Relaxed crystal structures

LaFeGe2 (P-1), relaxed in r2SCAN:
{"group": "P-1", "cell": {"a": 4.325, "b": 4.471, "c": 8.644, "alpha": 104.27, "beta": 90.05, "gamma": 90.24}, "sites": [["La", "2i", 0.2481, 0.1146, 0.2103], ["Fe", "2i", 0.2232, 0.361, 0.6245], ["Ge", "2i", 0.2462, 0.4508, 0.9091], ["Ge", "2i", 0.2699, 0.786, 0.5002]]}

SrFeGe2 (P21/m), relaxed in r2SCAN:
{"group": "P2_1/m", "cell": {"a": 4.716, "b": 4.078, "c": 8.87, "beta": 101.24}, "sites": [["Sr", "2e", 0.0766, 0.25, 0.1984], ["Fe", "2e", 0.3843, 0.25, 0.6233], ["Ge", "2e", 0.4715, 0.25, 0.9112], ["Ge", "2e", 0.8233, 0.25, 0.5152]]}

CeFeGe2 (P-1), relaxed in r2SCAN:
{"group": "P-1", "cell": {"a": 4.3, "b": 4.387, "c": 8.53, "alpha": 104.39, "beta": 90.07, "gamma": 89.83}, "sites": [["Ce", "2i", 0.2468, 0.1225, 0.2137], ["Fe", "2i", 0.2228, 0.3624, 0.626], ["Ge", "2i", 0.2458, 0.4444, 0.9102], ["Ge", "2i", 0.2686, 0.7869, 0.4992]]}

CeFeGe2 (Immm), relaxed in r2SCAN:
{"group": "Immm", "cell": {"a": 4.346, "b": 15.873, "c": 8.795}, "sites": [["Ce", "4j", 0.5, 0, 0.2596], ["Ce", "4g", 0, 0.2879, 0], ["Fe", "8l", 0, 0.1504, 0.2476], ["Ge", "4g", 0, 0.0808, 0], ["Ge", "4h", 0, 0.0805, 0.5], ["Ge", "8l", 0, 0.3056, 0.3404]]}
